Relaxed structures from a DFT study of N2H4 adsorbed on bare NiSi(010), in the setting Pnma, whose b is the shortest axis

They can include metastable forms and reference structures, such as a clean host or a free molecule. Learned potentials proposed many of the starting structures, and made any amorphous part.

A slab (H4N2Ni40Si40), relaxed in r2SCAN+rVV10 with the first 32 atoms held:
86
Lattice="10.1792 0 0 0 11.0949 0 0 0 24" pbc="T T F"
Si 4.181 0.468 5
Si 9.271 0.468 5
Si 1.636 2.305 5
Si 6.726 2.305 5
Ni 5.048 3.819 5
Ni 10.138 3.819 5
Ni 2.503 4.502 5
Ni 7.593 4.502 5
Si 4.181 6.016 5
Si 9.271 6.016 5
Si 1.636 7.853 5
Si 6.726 7.853 5
Ni 5.048 9.367 5
Ni 10.138 9.367 5
Ni 2.503 10.049 5
Ni 7.593 10.049 5
Ni 2.586 1.046 6.674
Ni 7.676 1.046 6.674
Ni 0.041 1.728 6.674
Ni 5.131 1.728 6.674
Si 3.453 3.242 6.674
Si 8.543 3.242 6.674
Si 0.908 5.079 6.674
Si 5.998 5.079 6.674
Ni 2.586 6.593 6.674
Ni 7.676 6.593 6.674
Ni 0.041 7.276 6.674
Ni 5.131 7.276 6.674
Si 3.453 8.79 6.674
Si 8.543 8.79 6.674
Si 0.908 10.627 6.674
Si 5.998 10.627 6.674
Si 4.19 0.467 8.329
Si 1.628 2.307 8.336
Ni 5.038 3.8 8.323
Ni 10.125 3.803 8.34
Ni 2.475 4.497 8.346
Si 4.164 5.987 8.31
Si 9.276 5.98 8.323
Si 1.623 7.878 8.325
Si 6.721 7.877 8.308
Ni 5.037 9.373 8.331
Ni 2.496 10.066 8.332
Si 9.258 0.489 8.355
Si 6.735 2.293 8.361
Ni 7.585 4.484 8.351
Ni 10.125 9.386 8.386
Ni 7.588 10.066 8.362
Ni 7.66 6.583 9.937
Ni 5.122 7.263 9.933
Ni 2.618 1.07 9.987
Ni 0.056 1.723 10.035
Ni 5.122 1.71 10.026
Si 3.491 3.27 10.01
Si 5.961 5.095 9.983
Ni 2.562 6.605 9.959
Ni 0.034 7.23 9.992
Si 8.52 8.723 9.999
Si 3.45 8.772 9.993
Si 5.993 10.63 10.026
Si 0.95 10.663 10.042
Ni 7.665 1.088 10.106
Si 8.573 3.26 10.069
Si 0.877 5.043 10.069
Ni 2.515 4.586 11.539
Ni 7.505 4.562 11.528
Ni 5.022 9.306 11.534
Ni 10.108 9.325 11.481
Ni 7.533 9.969 11.53
Si 9.249 0.317 11.584
Si 1.776 2.475 11.585
Ni 4.983 3.906 11.578
Si 9.257 5.961 11.632
Si 4.224 6.059 11.648
Si 6.738 7.828 11.645
Si 1.668 7.894 11.625
Ni 2.487 10.018 11.559
Si 4.219 0.348 11.659
Si 6.643 2.43 11.659
Ni 10.094 3.807 11.714
N 9.692 1.219 13.308
H 0.538 1.102 13.361
N 9.443 2.653 13.395
H 8.421 2.769 13.366
H 9.257 0.714 14.083
H 9.794 2.991 14.29

A slab (H4N2Ni40Si40), relaxed in r2SCAN+rVV10 with the first 32 atoms held:
86
Lattice="10.1792 0 0 0 11.0949 0 0 0 24" pbc="T T F"
Si 4.181 0.468 5
Si 9.271 0.468 5
Si 1.636 2.305 5
Si 6.726 2.305 5
Ni 5.048 3.819 5
Ni 10.138 3.819 5
Ni 2.503 4.502 5
Ni 7.593 4.502 5
Si 4.181 6.016 5
Si 9.271 6.016 5
Si 1.636 7.853 5
Si 6.726 7.853 5
Ni 5.048 9.367 5
Ni 10.138 9.367 5
Ni 2.503 10.049 5
Ni 7.593 10.049 5
Ni 2.586 1.046 6.674
Ni 7.676 1.046 6.674
Ni 0.041 1.728 6.674
Ni 5.131 1.728 6.674
Si 3.453 3.242 6.674
Si 8.543 3.242 6.674
Si 0.908 5.079 6.674
Si 5.998 5.079 6.674
Ni 2.586 6.593 6.674
Ni 7.676 6.593 6.674
Ni 0.041 7.276 6.674
Ni 5.131 7.276 6.674
Si 3.453 8.79 6.674
Si 8.543 8.79 6.674
Si 0.908 10.627 6.674
Si 5.998 10.627 6.674
Ni 5.041 3.787 8.331
Ni 7.57 4.477 8.324
Si 4.186 5.971 8.308
Si 9.256 5.98 8.299
Si 1.637 7.9 8.306
Si 6.71 7.885 8.301
Ni 5.035 9.384 8.328
Ni 2.499 10.08 8.347
Si 4.182 0.492 8.36
Si 9.253 0.49 8.354
Si 1.632 2.288 8.358
Si 6.721 2.273 8.363
Ni 10.123 3.796 8.371
Ni 2.496 4.476 8.372
Ni 10.126 9.403 8.375
Ni 7.579 10.072 8.362
Ni 2.602 6.61 9.931
Ni 7.655 6.585 9.907
Ni 5.136 7.24 9.936
Ni 0.038 7.288 9.913
Si 8.495 3.248 10.048
Si 5.991 5.065 10.002
Si 0.896 5.168 9.961
Si 8.504 8.735 9.986
Si 3.48 8.762 9.982
Si 5.987 10.611 10.049
Ni 2.593 1.079 10.079
Ni 7.646 1.078 10.117
Ni 0.005 1.711 10.057
Ni 5.138 1.696 10.078
Si 3.51 3.242 10.06
Si 0.95 10.643 10.066
Ni 10.057 3.965 11.472
Ni 2.46 4.583 11.499
Ni 10.109 9.272 11.493
Si 9.241 0.255 11.574
Si 1.559 2.518 11.552
Ni 5.007 3.896 11.606
Ni 7.557 4.587 11.574
Si 4.212 6.025 11.637
Si 9.27 6.085 11.634
Si 1.685 7.857 11.615
Ni 5.037 9.265 11.551
Ni 7.528 9.939 11.559
Ni 2.499 9.966 11.551
Si 4.211 0.295 11.677
Si 6.716 2.456 11.726
Si 6.768 7.786 11.654
H 1.535 0.438 13.087
N 1.115 1.375 13.24
H 9.447 2.17 13.186
N 9.855 1.219 13.253
H 9.546 0.746 14.105
H 1.449 1.775 14.118

A slab (H4N2Ni40Si40), relaxed in r2SCAN+rVV10 with the first 32 atoms held:
86
Lattice="10.1792 0 0 0 11.0949 0 0 0 24" pbc="T T F"
Si 4.181 0.468 5
Si 9.271 0.468 5
Si 1.636 2.305 5
Si 6.726 2.305 5
Ni 5.048 3.819 5
Ni 10.138 3.819 5
Ni 2.503 4.502 5
Ni 7.593 4.502 5
Si 4.181 6.016 5
Si 9.271 6.016 5
Si 1.636 7.853 5
Si 6.726 7.853 5
Ni 5.048 9.367 5
Ni 10.138 9.367 5
Ni 2.503 10.049 5
Ni 7.593 10.049 5
Ni 2.586 1.046 6.674
Ni 7.676 1.046 6.674
Ni 0.041 1.728 6.674
Ni 5.131 1.728 6.674
Si 3.453 3.242 6.674
Si 8.543 3.242 6.674
Si 0.908 5.079 6.674
Si 5.998 5.079 6.674
Ni 2.586 6.593 6.674
Ni 7.676 6.593 6.674
Ni 0.041 7.276 6.674
Ni 5.131 7.276 6.674
Si 3.453 8.79 6.674
Si 8.543 8.79 6.674
Si 0.908 10.627 6.674
Si 5.998 10.627 6.674
Si 4.186 5.861 8.213
Si 9.265 5.877 8.21
Si 1.633 8.01 8.206
Si 6.731 7.999 8.215
Ni 7.56 4.417 8.341
Ni 5.022 9.448 8.346
Ni 10.102 9.458 8.341
Si 4.176 0.55 8.414
Si 9.255 0.564 8.43
Si 1.611 2.215 8.403
Si 6.712 2.209 8.42
Ni 5.033 3.729 8.368
Ni 10.115 3.737 8.384
Ni 2.477 4.4 8.387
Ni 2.483 10.137 8.378
Ni 7.573 10.133 8.366
Ni 2.592 6.618 9.652
Ni 7.678 6.616 9.678
Ni 0.037 7.28 9.666
Ni 5.137 7.252 9.669
Si 5.986 5.144 9.929
Si 0.876 5.187 9.907
Si 3.445 8.716 9.921
Si 8.523 8.741 9.938
Si 8.542 3.299 10.149
Ni 2.54 1.069 10.178
Ni 7.631 1.088 10.232
Ni 5.097 1.666 10.226
Si 3.487 3.279 10.181
Si 6.03 10.54 10.167
Si 0.896 10.553 10.163
Ni 10.168 1.673 10.258
Ni 2.455 4.897 11.488
Ni 7.569 4.903 11.534
Ni 5.014 8.934 11.545
Si 4.14 0.016 11.633
Si 1.571 2.712 11.602
Ni 4.979 4.153 11.607
Ni 10.053 4.169 11.567
Si 4.257 6.371 11.6
Si 9.357 6.401 11.614
Si 1.732 7.491 11.598
Si 6.832 7.492 11.616
Ni 10.097 8.956 11.563
Ni 2.424 9.714 11.579
Ni 7.526 9.719 11.623
Si 9.227 0.066 11.717
Si 6.683 2.724 11.666
H 1.644 0.977 13.364
N 1.88 1.974 13.361
H 2.869 2.022 13.614
H 0.145 2.443 14.191
H 1.252 3.619 14.267
N 1.123 2.617 14.428

A slab (H4N2Ni40Si40), relaxed in r2SCAN+rVV10 with the first 32 atoms held:
86
Lattice="10.1792 0 0 0 11.0949 0 0 0 24" pbc="T T F"
Si 4.181 0.468 5
Si 9.271 0.468 5
Si 1.636 2.305 5
Si 6.726 2.305 5
Ni 5.048 3.819 5
Ni 10.138 3.819 5
Ni 2.503 4.502 5
Ni 7.593 4.502 5
Si 4.181 6.016 5
Si 9.271 6.016 5
Si 1.636 7.853 5
Si 6.726 7.853 5
Ni 5.048 9.367 5
Ni 10.138 9.367 5
Ni 2.503 10.049 5
Ni 7.593 10.049 5
Ni 2.586 1.046 6.674
Ni 7.676 1.046 6.674
Ni 0.041 1.728 6.674
Ni 5.131 1.728 6.674
Si 3.453 3.242 6.674
Si 8.543 3.242 6.674
Si 0.908 5.079 6.674
Si 5.998 5.079 6.674
Ni 2.586 6.593 6.674
Ni 7.676 6.593 6.674
Ni 0.041 7.276 6.674
Ni 5.131 7.276 6.674
Si 3.453 8.79 6.674
Si 8.543 8.79 6.674
Si 0.908 10.627 6.674
Si 5.998 10.627 6.674
Si 4.182 5.833 8.189
Si 9.261 5.835 8.178
Si 1.63 8.044 8.179
Si 6.723 8.026 8.186
Si 4.169 0.571 8.42
Si 9.261 0.593 8.445
Si 1.615 2.207 8.412
Si 6.715 2.19 8.443
Ni 5.027 3.712 8.38
Ni 10.115 3.716 8.374
Ni 2.469 4.388 8.377
Ni 7.555 4.394 8.35
Ni 5.015 9.471 8.355
Ni 10.101 9.493 8.383
Ni 2.481 10.153 8.375
Ni 7.58 10.155 8.37
Ni 2.583 6.62 9.583
Ni 7.668 6.605 9.609
Ni 0.034 7.257 9.581
Ni 5.128 7.254 9.609
Si 0.879 5.177 9.889
Si 5.969 5.152 9.906
Si 3.425 8.702 9.899
Si 8.509 8.7 9.891
Ni 2.541 1.082 10.184
Si 3.438 3.288 10.202
Si 8.578 3.304 10.171
Si 0.888 10.593 10.205
Si 6.056 10.565 10.166
Ni 7.66 1.099 10.286
Ni 0.025 1.696 10.279
Ni 5.08 1.678 10.252
Ni 7.564 4.944 11.501
Ni 2.454 4.969 11.474
Ni 5.027 8.922 11.485
Ni 10.081 8.914 11.476
Si 6.672 2.759 11.632
Ni 4.965 4.176 11.584
Ni 10.06 4.226 11.572
Si 4.268 6.408 11.566
Si 9.355 6.448 11.573
Si 1.706 7.439 11.556
Si 6.816 7.432 11.586
Ni 2.411 9.669 11.573
Ni 7.526 9.658 11.583
Si 4.117 11.079 11.571
Si 9.217 0.067 11.795
Si 1.579 2.748 11.771
N 9.505 0.549 13.433
N 1.879 2.21 13.362
H 1.433 1.377 13.724
H 9.232 1.473 13.739
H 2.465 2.701 14.017
H 9.357 10.956 14.158

A slab (H4N2Ni40Si40), relaxed in rev-vdW-DF2 with the first 32 atoms held:
86
Lattice="10.2708 0 0 0 11.1947 0 0 0 24.216" pbc="T T F"
Si 4.219 0.472 5.045
Si 9.354 0.472 5.045
Si 1.651 2.326 5.045
Si 6.787 2.326 5.045
Ni 5.093 3.853 5.045
Ni 10.229 3.853 5.045
Ni 2.526 4.543 5.045
Ni 7.661 4.543 5.045
Si 4.219 6.07 5.045
Si 9.354 6.07 5.045
Si 1.651 7.924 5.045
Si 6.787 7.924 5.045
Ni 5.093 9.451 5.045
Ni 10.229 9.451 5.045
Ni 2.526 10.139 5.045
Ni 7.661 10.139 5.045
Ni 2.609 1.055 6.734
Ni 7.745 1.055 6.734
Ni 0.041 1.744 6.734
Ni 5.177 1.744 6.734
Si 3.484 3.271 6.734
Si 8.62 3.271 6.734
Si 0.916 5.125 6.734
Si 6.052 5.125 6.734
Ni 2.609 6.652 6.734
Ni 7.745 6.652 6.734
Ni 0.041 7.341 6.734
Ni 5.177 7.341 6.734
Si 3.484 8.869 6.734
Si 8.62 8.869 6.734
Si 0.916 10.723 6.734
Si 6.052 10.723 6.734
Si 4.197 0.489 8.429
Si 9.34 0.501 8.442
Si 1.621 2.296 8.435
Si 6.767 2.305 8.42
Ni 5.08 3.829 8.407
Ni 10.215 3.835 8.431
Ni 7.642 4.524 8.396
Si 4.203 6.032 8.384
Si 9.332 6.046 8.378
Si 1.631 7.963 8.38
Si 6.769 7.962 8.377
Ni 5.077 9.468 8.406
Ni 10.212 9.48 8.412
Ni 2.508 10.162 8.428
Ni 7.649 10.162 8.409
Ni 2.51 4.507 8.457
Ni 2.605 6.679 10.018
Ni 7.735 6.676 10.002
Ni 5.181 7.311 10.019
Ni 0.023 7.353 10.015
Ni 7.727 1.078 10.137
Ni 5.182 1.705 10.135
Si 3.528 3.246 10.147
Si 8.606 3.275 10.116
Si 6.066 5.134 10.07
Si 0.887 5.198 10.059
Si 3.507 8.84 10.069
Si 8.616 8.873 10.081
Si 6.077 10.696 10.13
Ni 2.589 1.077 10.159
Ni 0.014 1.712 10.201
Si 0.915 10.711 10.151
Ni 10.143 3.988 11.618
Ni 2.485 4.631 11.563
Ni 7.633 4.615 11.641
Ni 5.083 9.344 11.64
Ni 2.501 10.055 11.637
Si 4.244 0.272 11.714
Si 1.594 2.535 11.697
Ni 5.07 3.923 11.661
Si 4.244 6.064 11.721
Si 1.667 7.935 11.717
Si 6.838 7.889 11.744
Ni 10.181 9.388 11.671
Ni 7.612 10.055 11.68
Si 9.31 0.333 11.786
Si 6.794 2.464 11.771
Si 9.342 6.142 11.76
H 1.874 0.761 13.437
N 1.796 1.794 13.509
H 3.742 1.742 13.946
H 0.942 1.994 14.049
H 3.088 3.243 13.971
N 2.928 2.274 14.299

A slab (H4N2Ni40Si40), relaxed in vdW-DF2 with the first 32 atoms held:
86
Lattice="10.5823 0 0 0 11.5342 0 0 0 24.9504" pbc="T T F"
Si 4.347 0.486 5.198
Si 9.638 0.486 5.198
Si 1.701 2.396 5.198
Si 6.992 2.396 5.198
Ni 5.248 3.97 5.198
Ni 10.54 3.97 5.198
Ni 2.602 4.68 5.198
Ni 7.894 4.68 5.198
Si 4.347 6.254 5.198
Si 9.638 6.254 5.198
Si 1.701 8.164 5.198
Si 6.992 8.164 5.198
Ni 5.248 9.738 5.198
Ni 10.54 9.738 5.198
Ni 2.602 10.447 5.198
Ni 7.894 10.447 5.198
Ni 2.688 1.087 6.938
Ni 7.98 1.087 6.938
Ni 0.043 1.796 6.938
Ni 5.334 1.796 6.938
Si 3.59 3.37 6.938
Si 8.881 3.37 6.938
Si 0.944 5.28 6.938
Si 6.236 5.28 6.938
Ni 2.688 6.854 6.938
Ni 7.98 6.854 6.938
Ni 0.043 7.564 6.938
Ni 5.334 7.564 6.938
Si 3.59 9.138 6.938
Si 8.881 9.138 6.938
Si 0.944 11.048 6.938
Si 6.236 11.048 6.938
Si 4.31 0.469 8.649
Si 6.963 2.409 8.643
Ni 5.255 3.987 8.649
Ni 7.893 4.648 8.646
Si 4.312 6.218 8.639
Si 9.598 6.237 8.638
Si 1.664 8.195 8.637
Si 6.957 8.197 8.633
Si 9.612 0.481 8.671
Si 1.655 2.401 8.652
Ni 10.542 3.994 8.675
Ni 2.606 4.628 8.712
Ni 5.249 9.77 8.66
Ni 10.543 9.778 8.662
Ni 2.604 10.426 8.673
Ni 7.898 10.428 8.659
Ni 7.945 6.913 10.344
Ni 2.651 1.139 10.413
Ni 7.948 1.137 10.392
Ni 5.324 1.734 10.376
Si 3.655 3.305 10.419
Si 8.875 3.323 10.385
Si 6.265 5.321 10.378
Si 0.924 5.38 10.363
Ni 2.657 6.907 10.36
Ni 0.002 7.546 10.355
Ni 5.307 7.501 10.355
Si 3.62 9.079 10.377
Si 8.896 9.113 10.388
Si 0.955 11.083 10.418
Si 6.266 11.079 10.405
Ni 10.58 1.731 10.471
Ni 2.569 4.696 11.836
Ni 5.248 4.011 11.934
Ni 10.464 4.068 11.879
Ni 7.877 4.671 11.915
Ni 5.242 9.713 11.909
Ni 10.504 9.761 11.948
Ni 2.594 10.398 11.906
Ni 7.857 10.392 11.945
Si 4.358 0.311 12.036
Si 1.625 2.598 11.993
Si 9.567 0.362 12.13
Si 6.987 2.519 12.107
Si 4.333 6.144 12.054
Si 9.595 6.207 12.094
Si 6.994 8.238 12.066
Si 1.68 8.282 12.054
H 1.825 0.822 13.858
N 1.775 1.849 13.882
H 3.724 1.816 14.388
H 0.917 2.086 14.387
H 3.046 3.293 14.479
N 2.901 2.313 14.747

A slab (H4N2Ni40Si40), relaxed in RPBE with the first 32 atoms held:
86
Lattice="10.3644 0 0 0 11.2968 0 0 0 24.4368" pbc="T T F"
Si 4.257 0.476 5.091
Si 9.44 0.476 5.091
Si 1.666 2.347 5.091
Si 6.848 2.347 5.091
Ni 5.14 3.889 5.091
Ni 10.322 3.889 5.091
Ni 2.549 4.584 5.091
Ni 7.731 4.584 5.091
Si 4.257 6.125 5.091
Si 9.44 6.125 5.091
Si 1.666 7.996 5.091
Si 6.848 7.996 5.091
Ni 5.14 9.537 5.091
Ni 10.322 9.537 5.091
Ni 2.549 10.232 5.091
Ni 7.731 10.232 5.091
Ni 2.633 1.065 6.795
Ni 7.816 1.065 6.795
Ni 0.042 1.759 6.795
Ni 5.224 1.759 6.795
Si 3.516 3.301 6.795
Si 8.699 3.301 6.795
Si 0.924 5.171 6.795
Si 6.107 5.171 6.795
Ni 2.633 6.713 6.795
Ni 7.816 6.713 6.795
Ni 0.042 7.408 6.795
Ni 5.224 7.408 6.795
Si 3.516 8.95 6.795
Si 8.699 8.95 6.795
Si 0.924 10.82 6.795
Si 6.107 10.82 6.795
Si 4.256 5.941 8.339
Si 9.432 5.953 8.336
Si 1.662 8.181 8.334
Si 6.849 8.174 8.339
Ni 5.12 3.782 8.529
Ni 10.297 3.786 8.542
Ni 2.515 4.46 8.54
Ni 7.692 4.476 8.498
Ni 5.106 9.641 8.498
Ni 10.281 9.649 8.495
Ni 2.524 10.337 8.533
Ni 7.708 10.336 8.525
Si 4.245 0.578 8.572
Si 9.424 0.592 8.591
Si 1.639 2.236 8.561
Si 6.831 2.232 8.578
Ni 2.633 6.742 9.777
Ni 7.812 6.741 9.794
Ni 0.032 7.405 9.784
Ni 5.223 7.383 9.787
Si 0.89 5.284 10.068
Si 6.089 5.251 10.086
Si 3.502 8.87 10.082
Si 8.674 8.888 10.094
Si 8.717 3.369 10.349
Ni 2.579 1.094 10.387
Ni 7.765 1.112 10.438
Ni 5.178 1.693 10.431
Si 3.543 3.349 10.38
Si 0.929 10.731 10.358
Si 6.141 10.722 10.363
Ni 10.354 1.695 10.473
Ni 2.501 5.041 11.697
Ni 7.704 5.035 11.725
Ni 5.101 9.05 11.747
Si 1.6 2.802 11.82
Si 6.792 2.815 11.83
Ni 5.065 4.269 11.813
Ni 10.243 4.282 11.79
Si 4.35 6.526 11.786
Si 9.537 6.544 11.792
Si 1.768 7.584 11.788
Si 6.961 7.588 11.798
Ni 10.28 9.072 11.755
Ni 2.468 9.844 11.8
Ni 7.658 9.85 11.832
Si 4.21 11.273 11.82
Si 9.384 0.014 11.881
N 2.059 2.094 13.633
H 3.055 1.829 13.656
H 1.548 1.216 13.796
H 2.268 3.855 14.536
H 0.809 3.188 14.742
N 1.812 2.967 14.793

A slab (H4N2Ni40Si40), relaxed in rev-vdW-DF2 with the first 32 atoms held:
86
Lattice="10.2708 0 0 0 11.1947 0 0 0 24.216" pbc="T T F"
Si 4.219 0.472 5.045
Si 9.354 0.472 5.045
Si 1.651 2.326 5.045
Si 6.787 2.326 5.045
Ni 5.093 3.853 5.045
Ni 10.229 3.853 5.045
Ni 2.526 4.543 5.045
Ni 7.661 4.543 5.045
Si 4.219 6.07 5.045
Si 9.354 6.07 5.045
Si 1.651 7.924 5.045
Si 6.787 7.924 5.045
Ni 5.093 9.451 5.045
Ni 10.229 9.451 5.045
Ni 2.526 10.139 5.045
Ni 7.661 10.139 5.045
Ni 2.609 1.055 6.734
Ni 7.745 1.055 6.734
Ni 0.041 1.744 6.734
Ni 5.177 1.744 6.734
Si 3.484 3.271 6.734
Si 8.62 3.271 6.734
Si 0.916 5.125 6.734
Si 6.052 5.125 6.734
Ni 2.609 6.652 6.734
Ni 7.745 6.652 6.734
Ni 0.041 7.341 6.734
Ni 5.177 7.341 6.734
Si 3.484 8.869 6.734
Si 8.62 8.869 6.734
Si 0.916 10.723 6.734
Si 6.052 10.723 6.734
Si 4.21 5.899 8.27
Si 9.334 5.902 8.26
Si 1.635 8.102 8.261
Si 6.773 8.084 8.268
Ni 5.07 3.752 8.447
Ni 10.202 3.757 8.445
Ni 2.492 4.428 8.448
Ni 7.623 4.434 8.421
Ni 5.061 9.556 8.426
Ni 2.501 10.237 8.441
Ni 7.643 10.239 8.441
Si 4.193 0.575 8.489
Si 9.328 0.597 8.516
Si 1.612 2.228 8.48
Si 6.761 2.21 8.514
Ni 10.193 9.578 8.453
Ni 2.606 6.687 9.693
Ni 7.734 6.67 9.717
Ni 0.033 7.317 9.69
Ni 5.172 7.312 9.72
Si 0.899 5.217 9.969
Si 6.034 5.188 9.988
Si 3.468 8.79 9.981
Si 8.596 8.785 9.97
Si 6.106 10.661 10.248
Ni 2.562 1.091 10.253
Ni 5.125 1.694 10.328
Si 3.476 3.319 10.283
Si 8.654 3.334 10.253
Si 0.905 10.684 10.286
Ni 7.726 1.108 10.368
Ni 0.022 1.708 10.359
Ni 2.477 4.998 11.583
Ni 7.633 4.968 11.608
Ni 5.073 9.027 11.593
Ni 10.173 9.009 11.583
Si 4.15 0.017 11.689
Si 6.73 2.756 11.748
Ni 5.018 4.195 11.68
Ni 10.156 4.249 11.663
Si 4.319 6.432 11.69
Si 9.447 6.476 11.697
Si 1.731 7.535 11.681
Si 6.883 7.529 11.71
Ni 2.442 9.771 11.668
Ni 7.597 9.759 11.672
Si 9.294 0.077 11.884
Si 1.592 2.759 11.853
N 1.924 2.171 13.436
N 9.581 0.561 13.539
H 1.371 1.393 13.806
H 9.248 1.475 13.85
H 2.415 2.718 14.137
H 9.439 11.048 14.259

A slab (H4N2Ni40Si40), relaxed in vdW-DF2 with the first 32 atoms held:
86
Lattice="10.5823 0 0 0 11.5342 0 0 0 24.9504" pbc="T T F"
Si 4.347 0.486 5.198
Si 9.638 0.486 5.198
Si 1.701 2.396 5.198
Si 6.992 2.396 5.198
Ni 5.248 3.97 5.198
Ni 10.54 3.97 5.198
Ni 2.602 4.68 5.198
Ni 7.894 4.68 5.198
Si 4.347 6.254 5.198
Si 9.638 6.254 5.198
Si 1.701 8.164 5.198
Si 6.992 8.164 5.198
Ni 5.248 9.738 5.198
Ni 10.54 9.738 5.198
Ni 2.602 10.447 5.198
Ni 7.894 10.447 5.198
Ni 2.688 1.087 6.938
Ni 7.98 1.087 6.938
Ni 0.043 1.796 6.938
Ni 5.334 1.796 6.938
Si 3.59 3.37 6.938
Si 8.881 3.37 6.938
Si 0.944 5.28 6.938
Si 6.236 5.28 6.938
Ni 2.688 6.854 6.938
Ni 7.98 6.854 6.938
Ni 0.043 7.564 6.938
Ni 5.334 7.564 6.938
Si 3.59 9.138 6.938
Si 8.881 9.138 6.938
Si 0.944 11.048 6.938
Si 6.236 11.048 6.938
Si 4.317 0.481 8.647
Si 4.314 6.198 8.62
Si 9.6 6.205 8.608
Si 1.669 8.224 8.614
Si 6.957 8.211 8.611
Ni 2.607 10.439 8.647
Si 9.615 0.52 8.709
Si 1.649 2.397 8.657
Si 6.975 2.383 8.684
Ni 5.257 3.969 8.653
Ni 10.539 3.976 8.669
Ni 2.604 4.623 8.699
Ni 7.894 4.627 8.654
Ni 5.25 9.783 8.655
Ni 10.541 9.808 8.7
Ni 7.905 10.452 8.66
Si 6.246 5.321 10.348
Si 0.928 5.386 10.323
Ni 2.66 6.919 10.301
Ni 7.94 6.882 10.281
Ni 0.001 7.535 10.278
Ni 5.309 7.507 10.3
Si 3.613 9.075 10.345
Si 8.852 9.053 10.321
Ni 2.666 1.133 10.365
Ni 5.306 1.74 10.413
Si 3.609 3.297 10.438
Si 8.906 3.323 10.421
Si 0.972 11.115 10.438
Si 6.283 11.089 10.403
Ni 7.974 1.147 10.513
Ni 0.034 1.736 10.578
Ni 2.571 4.76 11.789
Ni 10.474 9.694 11.817
Ni 5.213 4.055 11.917
Ni 10.486 4.126 11.878
Ni 7.872 4.717 11.894
Ni 5.262 9.678 11.873
Ni 2.582 10.349 11.893
Ni 7.848 10.308 11.896
Si 4.334 0.262 12.004
Si 4.339 6.205 12.029
Si 1.653 8.227 12.025
Si 1.658 2.649 12.142
Si 6.935 2.58 12.088
Si 9.605 6.256 12.071
Si 6.997 8.153 12.089
Si 9.565 0.295 12.208
N 2.033 2.016 13.719
N 9.749 0.814 13.879
H 1.438 1.313 14.147
H 9.545 1.768 14.159
H 2.544 2.57 14.395
H 9.458 0.157 14.596

A slab (H4N2Ni40Si40), relaxed in RPBE with the first 32 atoms held:
86
Lattice="10.3644 0 0 0 11.2968 0 0 0 24.4368" pbc="T T F"
Si 4.257 0.476 5.091
Si 9.44 0.476 5.091
Si 1.666 2.347 5.091
Si 6.848 2.347 5.091
Ni 5.14 3.889 5.091
Ni 10.322 3.889 5.091
Ni 2.549 4.584 5.091
Ni 7.731 4.584 5.091
Si 4.257 6.125 5.091
Si 9.44 6.125 5.091
Si 1.666 7.996 5.091
Si 6.848 7.996 5.091
Ni 5.14 9.537 5.091
Ni 10.322 9.537 5.091
Ni 2.549 10.232 5.091
Ni 7.731 10.232 5.091
Ni 2.633 1.065 6.795
Ni 7.816 1.065 6.795
Ni 0.042 1.759 6.795
Ni 5.224 1.759 6.795
Si 3.516 3.301 6.795
Si 8.699 3.301 6.795
Si 0.924 5.171 6.795
Si 6.107 5.171 6.795
Ni 2.633 6.713 6.795
Ni 7.816 6.713 6.795
Ni 0.042 7.408 6.795
Ni 5.224 7.408 6.795
Si 3.516 8.95 6.795
Si 8.699 8.95 6.795
Si 0.924 10.82 6.795
Si 6.107 10.82 6.795
Si 4.252 5.914 8.316
Si 9.429 5.921 8.31
Si 1.654 8.21 8.31
Si 6.843 8.198 8.315
Ni 5.117 3.764 8.538
Ni 10.296 3.77 8.526
Ni 2.508 4.448 8.53
Ni 7.69 4.457 8.508
Ni 5.102 9.665 8.515
Ni 10.281 9.683 8.537
Ni 2.521 10.352 8.535
Ni 7.716 10.356 8.523
Si 4.238 0.597 8.573
Si 9.428 0.621 8.605
Si 1.639 2.23 8.568
Si 6.839 2.215 8.601
Ni 2.623 6.741 9.715
Ni 7.802 6.733 9.736
Ni 0.03 7.384 9.721
Ni 5.214 7.382 9.731
Si 0.892 5.271 10.05
Si 6.075 5.256 10.064
Si 3.482 8.849 10.057
Si 8.664 8.856 10.051
Ni 2.579 1.108 10.389
Ni 5.168 1.708 10.442
Si 3.497 3.353 10.395
Si 8.749 3.373 10.366
Si 0.897 10.783 10.401
Si 6.183 10.751 10.363
Ni 7.803 1.122 10.492
Ni 0.025 1.723 10.487
Ni 2.495 5.088 11.678
Ni 7.701 5.064 11.693
Si 4.351 6.547 11.744
Si 1.744 7.555 11.741
Ni 5.118 9.053 11.676
Ni 10.263 9.051 11.68
Si 4.184 11.251 11.727
Si 6.785 2.839 11.799
Ni 5.053 4.281 11.785
Ni 10.25 4.33 11.787
Si 9.533 6.581 11.763
Si 6.949 7.549 11.767
Ni 2.452 9.818 11.775
Ni 7.668 9.803 11.795
Si 9.379 0.041 12.011
Si 1.609 2.821 11.982
N 1.922 2.285 13.601
N 9.661 0.504 13.691
H 9.237 1.37 14.021
H 1.389 1.507 13.987
H 2.35 2.883 14.299
H 9.544 11.063 14.383
